Relaxed crystal structures

Ag7Sn3 (C2/m), relaxed in r2SCAN+rVV10:
{"group": "C2/m", "cell": {"a": 15.324, "b": 4.217, "c": 6.005, "beta": 101.31}, "sites": [["Ag", "2a", 0, 0, 0], ["Ag", "4i", 0.1998, 0, 0.5995], ["Ag", "4i", 0.4022, 0, 0.1993], ["Ag", "4i", 0.4025, 0, 0.6981], ["Sn", "2c", 0, 0, 0.5], ["Sn", "4i", 0.1957, 0, 0.1117]]}

Ag7Sn3 (P21/m), relaxed in r2SCAN+rVV10:
{"group": "P2_1/m", "cell": {"a": 14.98, "b": 4.849, "c": 5.234, "beta": 90.58}, "sites": [["Sn", "2e", 0.9063, 0.25, 0.8429], ["Sn", "2e", 0.208, 0.25, 0.3513], ["Sn", "2e", 0.6017, 0.25, 0.3278], ["Ag", "2e", -0.0037, 0.25, 0.3446], ["Ag", "2e", 0.1039, 0.25, 0.8228], ["Ag", "2e", 0.3019, 0.25, 0.8547], ["Ag", "2e", 0.4052, 0.25, 0.3321], ["Ag", "2e", 0.4977, 0.25, 0.8379], ["Ag", "2e", 0.6939, 0.25, 0.8296], ["Ag", "2e", 0.7984, 0.25, 0.3129]]}

Ag (Fm-3m), relaxed in r2SCAN+rVV10:
{"group": "Fm-3m", "cell": {"a": 4.077}, "sites": [["Ag", "4a", 0, 0, 0]]}

Ag6Cd2Sn (P-1), relaxed in r2SCAN+rVV10:
{"group": "P-1", "cell": {"a": 5.073, "b": 7.695, "c": 9.173, "alpha": 72.49, "beta": 74.66, "gamma": 89.24}, "sites": [["Ag", "2i", 0.0098, 0.083, 0.334], ["Ag", "2i", 0.1141, 0.861, 0.1117], ["Ag", "2i", 0.2189, 0.477, 0.2258], ["Ag", "2i", 0.3283, 0.2447, 0.0012], ["Ag", "2i", 0.3418, 0.419, 0.6633], ["Ag", "2i", 0.4452, 0.1892, 0.4494], ["Cd", "2i", 0.0987, 0.6964, 0.4464], ["Cd", "2i", 0.4393, 0.0386, 0.7782], ["Sn", "2i", 0.2321, 0.6416, 0.8813]]}

Ag7Sn (Fm-3m), relaxed in r2SCAN+rVV10:
{"group": "Fm-3m", "cell": {"a": 8.26}, "sites": [["Ag", "4a", 0, 0, 0], ["Ag", "24d", 0, 0.25, 0.25], ["Sn", "4b", 0.5, 0.5, 0.5]]}

Ag7Sn (P-6m2), relaxed in r2SCAN+rVV10:
{"group": "P-6m2", "cell": {"a": 5.836, "c": 4.78}, "sites": [["Sn", "1a", 0, 0, 0], ["Ag", "3j", 0.5, 0.5, 0], ["Ag", "1d", "1/3", "2/3", 0.5], ["Ag", "3k", 0.831, 0.169, 0.5]]}
